Relaxed surfaces of Sr2Al2SiO7 (P21)

Miller indices refer to the conventional cell with roughly a = 5.3 Å, b = 7.9 Å, c = 7.9 Å, beta = 90.1°. A slab's termination, or an adsorbate's site, needn't be the most stable one. Unless it was free, the lattice is the bulk crystal's, which may come from another functional.

A (100) slab (8 Al, 28 O, 4 Si and 8 Sr atoms), relaxed in r2SCAN:
48
Lattice="7.8359 0 0 0 7.846 0 0 0 25.8918" pbc="T T F"
Sr 7.76 0.761 8.096
Sr 5.319 3.222 8.119
O 7.574 2.971 8.743
O 5.491 0.888 8.922
O 1.883 0.615 9.422
O 3.381 3.223 9.403
O 5.273 5.197 9.358
O 2.528 5.911 9.468
O 0.032 6.698 9.477
Al 3.698 4.826 10.124
Si 1.544 6.981 10.114
Al 2.63 1.952 10.327
Al 6.537 5.898 10.337
Si 5.42 0.852 10.532
Al 7.684 3.121 10.473
O 6.467 1.967 11.128
O 3.975 1.206 11.217
O 5.863 7.281 11.238
O 1.317 2.586 11.287
O 7.234 4.613 11.284
O 1.535 7.051 11.722
O 3.755 4.839 11.85
Sr 1.414 4.571 12.876
Sr 3.919 7.104 12.919
Sr 0.001 0.812 12.973
Sr 5.332 3.345 13.016
O 7.673 3.077 14.042
O 5.452 0.864 14.169
O 3.316 3.303 14.608
O 5.235 5.33 14.605
O 1.945 0.635 14.654
O 0.057 6.71 14.675
O 2.549 5.949 14.764
Al 3.766 4.795 15.418
Si 1.502 7.064 15.36
Al 2.619 2.017 15.555
Al 6.548 5.964 15.565
Si 5.462 0.935 15.778
Al 7.616 3.09 15.767
O 3.95 1.218 16.414
O 6.446 2.005 16.423
O 1.355 2.719 16.534
O 7.299 4.693 16.489
O 5.801 7.301 16.47
O 1.573 7.028 16.97
O 3.656 4.945 17.149
Sr 1.401 4.694 17.772
Sr 3.842 7.155 17.796

A (100) slab (8 Al, 28 O, 4 Si and 8 Sr atoms), relaxed in r2SCAN:
48
Lattice="7.8359 0 0 0 7.846 0 0 0 26.1087" pbc="T T F"
Sr 7.509 0.898 8.222
Sr 1.444 4.609 8.218
O 0 3.061 8.927
O 5.439 0.769 9.056
O 3.069 3.404 9.444
O 5.372 5.226 9.441
O 1.792 0.702 9.496
O 0.153 6.572 9.455
O 2.678 6.058 9.589
Al 3.868 4.832 10.181
Si 1.583 7.082 10.202
Al 2.561 2.035 10.413
Al 6.564 5.943 10.429
Si 5.376 0.877 10.631
Al 7.622 3.137 10.653
O 6.409 2.007 11.244
O 3.919 1.26 11.279
O 7.285 4.679 11.411
O 5.921 7.337 11.369
O 1.258 2.56 11.47
O 1.512 7.093 11.797
O 3.785 4.84 11.913
Sr 1.436 4.58 12.966
Sr 3.919 7.13 13.014
Sr 0.001 0.855 13.095
Sr 5.354 3.406 13.143
O 7.703 3.145 14.196
O 5.43 0.892 14.312
O 5.176 5.425 14.639
O 2.003 0.649 14.739
O 3.367 3.307 14.697
O 0.001 6.726 14.83
O 2.491 5.978 14.865
Al 3.704 4.849 15.455
Si 1.458 7.108 15.478
Al 2.646 2.043 15.68
Al 6.479 5.951 15.695
Si 5.501 0.904 15.907
Al 7.786 3.153 15.928
O 6.596 1.928 16.519
O 5.71 7.284 16.613
O 4.071 1.413 16.654
O 1.454 2.76 16.667
O 6.987 4.582 16.665
O 1.521 7.217 17.053
O 3.918 4.925 17.182
Sr 5.362 3.377 17.891
Sr 3.591 7.088 17.886

A (101) slab (12 Al, 42 O, 6 Si and 12 Sr atoms), relaxed in r2SCAN:
72
Lattice="7.8359 0 0 0 9.4215 0 0 0 28.6226" pbc="T T F"
O 5.416 3.184 7.562
O 2.592 3.925 8.122
Al 3.938 2.905 8.315
Sr 7.662 6.862 8.436
O 0.062 4.453 8.604
Al 6.608 3.24 8.835
O 7.115 1.677 9.312
Si 1.569 4.436 9.264
O 5.47 6.678 9.282
O 3.666 1.639 9.419
O 1.856 6.046 9.517
Sr 5.425 9.375 9.735
Sr 1.331 0.977 10.233
O 5.649 4.077 10.177
O 7.753 8.336 10.308
Si 5.375 5.667 10.516
O 1.626 3.596 10.642
O 3.257 8.317 10.932
Al 2.599 6.698 10.998
O 3.97 5.628 11.372
Sr 3.907 3.005 11.708
O 6.501 6.098 11.653
Al 7.667 7.448 11.788
O 5.196 0.602 12.095
O 1.323 6.602 12.21
Al 3.709 9.101 12.439
O 2.526 0.999 12.517
Sr 0.046 4.208 12.564
O 0.054 1.623 12.894
Al 6.53 0.515 13.224
O 7.164 8.306 13.248
O 5.432 3.579 13.617
Si 1.509 1.55 13.662
O 1.978 3.126 13.85
O 3.735 8.189 13.893
Sr 5.299 6.284 13.998
Sr 1.381 7.397 14.625
O 7.653 5.492 14.729
O 5.896 1.134 14.773
O 1.514 0.681 15.005
Si 5.427 2.71 14.961
Al 2.612 3.745 15.399
O 3.246 5.375 15.375
O 3.972 2.636 15.728
Sr 3.964 0.052 16.059
O 6.444 3.261 16.105
Al 7.626 4.58 16.184
O 5.241 7.079 16.412
O 1.278 3.658 16.528
Al 3.749 6.233 16.835
Sr 7.825 1.255 16.915
O 2.583 7.584 16.97
O 0.052 8.053 17.25
Al 6.517 6.983 17.624
O 7.175 5.365 17.691
O 5.544 0.663 17.981
Si 1.457 8.014 18.107
O 3.835 5.346 18.314
O 1.731 0.183 18.445
Sr 5.249 3.283 18.39
Sr 1.507 4.307 18.887
O 5.773 7.636 19.106
O 7.584 2.621 19.204
O 3.197 2.583 19.311
O 1.552 7.003 19.34
Si 5.487 9.245 19.359
Al 2.69 1.019 19.788
O 3.98 9.228 20.019
Sr 3.744 6.819 20.187
Al 0.02 1.355 20.308
O 6.51 0.334 20.501
O 1.498 1.076 21.061

A (102) slab (16 Al, 56 O, 8 Si and 16 Sr atoms), relaxed in r2SCAN with the first 40 atoms held:
96
Lattice="7.8359 0 0 0 13.0949 0 0 0 28.3528" pbc="T T F"
Si 5.429 7.093 11.841
Sr 3.921 4.222 11.969
O 2.528 2.066 12.088
O 7.212 12.952 12.136
Sr 5.315 10.776 12.16
O 3.973 6.755 12.533
O 7.662 9.809 12.547
Al 6.542 1.397 12.623
Al 2.624 7.922 12.574
O 3.744 12.605 12.649
O 0.055 2.564 12.664
Sr 1.397 11.637 13.036
O 6.446 7.253 13.108
O 3.294 9.461 13.06
Sr 0.003 5.096 13.228
Si 1.511 2.225 13.356
O 1.3 7.481 13.634
Al 7.654 8.458 13.603
O 5.435 4.137 14.013
O 1.985 3.646 14.06
O 1.517 0.963 14.34
O 5.903 1.455 14.293
Al 3.736 9.738 14.75
O 5.218 10.715 14.719
Si 5.429 2.875 14.997
Sr 3.921 0.004 15.125
O 2.528 10.943 15.245
Sr 5.315 6.558 15.316
O 7.212 8.734 15.293
O 3.973 2.537 15.689
Al 2.624 3.704 15.73
O 7.662 5.591 15.703
O 3.744 8.387 15.806
Al 6.542 10.274 15.779
O 0.055 11.441 15.82
O 3.294 5.244 16.217
Sr 1.397 7.42 16.193
O 6.446 3.035 16.265
Sr 0.003 0.878 16.384
Si 1.511 11.102 16.512
O 5.256 12.646 7.869
O 5.952 9.865 8.122
O 5.269 6.099 8.441
Si 5.421 11.296 8.649
Al 3.866 5.186 8.741
Sr 4.223 8.398 8.8
Sr 5.562 1.839 8.917
O 2.581 6.328 8.879
O 7.076 3.906 9.146
O 3.672 3.636 9.322
O 3.878 10.857 9.335
Al 6.621 5.51 9.45
O 7.733 0.978 9.52
O 0.056 6.77 9.563
Al 2.772 12.097 9.752
Sr 1.249 2.839 9.859
O 3.316 0.584 9.963
Sr 7.687 9.312 10.044
O 6.344 11.498 10.033
Si 1.545 6.486 10.161
O 1.247 11.61 10.36
Al 7.608 12.664 10.428
O 2.017 7.911 10.866
O 5.438 8.381 10.89
O 5.853 5.688 11.108
O 1.621 5.229 11.161
Al 3.769 0.909 11.625
O 5.227 1.881 11.58
Al 7.687 4.191 16.728
O 1.309 3.22 16.773
O 1.935 12.507 17.245
O 5.539 12.966 17.191
O 1.52 9.814 17.463
O 5.935 10.284 17.487
Al 3.69 5.531 17.924
O 5.165 6.586 17.993
Si 5.463 11.71 18.192
O 2.426 6.698 18.32
Sr 3.769 8.883 18.308
O 7.234 4.516 18.39
Sr 5.167 2.261 18.493
Al 6.69 6.098 18.601
O 3.815 4.122 18.832
O 3.974 11.426 18.79
Al 2.703 12.686 18.903
O 7.59 1.464 19.031
O 7.796 7.339 19.018
O 3.158 1.194 19.207
Sr 1.644 3.261 19.436
O 6.499 11.867 19.474
Sr 0.305 9.798 19.552
Al 7.784 13.01 19.612
Si 1.503 6.899 19.704
O 1.351 12.096 19.912
O 2.034 8.331 20.231
O 1.338 5.55 20.484

A (11-1) slab (12 Al, 42 O, 6 Si and 12 Sr atoms), relaxed in r2SCAN with the first 27 atoms held:
72
Lattice="9.4422 0 0 -2.9683 9.0028 0 0 0 26.6837" pbc="T T F"
O 3.398 4.897 11.363
Sr 1.411 6.531 11.51
O 0.448 8.901 11.62
O -1.154 6.567 11.711
Al -1.229 8.333 11.754
O 5.591 1.81 12.331
O 2.901 2.582 12.398
O 7.208 3.864 12.382
O 5.556 6.173 12.494
Al 3.963 1.173 12.692
Sr 0.33 2.539 12.735
Al 7.206 5.623 12.71
Sr 4.755 8.597 12.699
O 0.79 0.062 12.98
Si 6.416 2.793 13.362
O 2.797 7.347 13.511
O 0.865 4.861 13.629
O 7.612 1.846 13.945
Sr 3.551 4.967 13.928
O 3.994 0.596 14.342
O -1.623 5.725 14.383
O 5.529 3.474 14.507
Al 1.834 8.074 14.729
Si -0.033 5.538 14.767
O 0.459 7.041 15.174
Sr -1.528 8.675 15.32
O 0.477 2.043 15.43
O 3.343 6.76 7.886
Sr 4.212 4.407 8.012
O 1.727 4.464 7.958
Al 1.764 6.167 8.143
O 5.589 8.561 8.549
O 0.808 1.708 8.594
O 5.807 0.573 8.844
Al 0.573 3.435 8.931
O -1.046 3.998 8.893
Al 3.887 8.196 8.919
O 0.584 7.022 8.958
Sr 3.455 0.475 9.143
Sr -1.74 6.244 9.191
Si -0.015 0.585 9.474
O 5.624 5.174 9.664
O 3.751 2.805 9.779
Sr 6.641 2.632 10.058
O -1.775 8.644 10.092
O 3.891 7.428 10.536
O 1.297 3.64 10.586
O 8.573 1.243 10.682
Al 4.743 5.951 10.94
Si 2.867 3.415 10.979
Al 8.215 1.503 15.625
O 5.402 8.717 15.703
O 2.716 3.883 16.046
O 4.339 5.981 16.1
O -0.026 4.741 16.203
O 2.601 8.314 16.3
Sr 4.767 1.835 16.533
Al 1.073 3.357 16.482
Sr 6.753 4.606 16.569
Al 4.214 7.692 16.56
O 7.167 2.261 16.709
Si 3.555 4.872 17.14
O 2.821 0.424 17.487
O -2.015 6.936 17.612
O 4.727 3.963 17.735
Sr 0.72 7.031 17.718
O 2.532 5.691 18.026
O 1.099 2.782 18.116
O 4.863 7.747 18.237
Si 6.413 7.889 18.339
Al 1.616 1.22 18.368
O 0.54 0.098 19.164
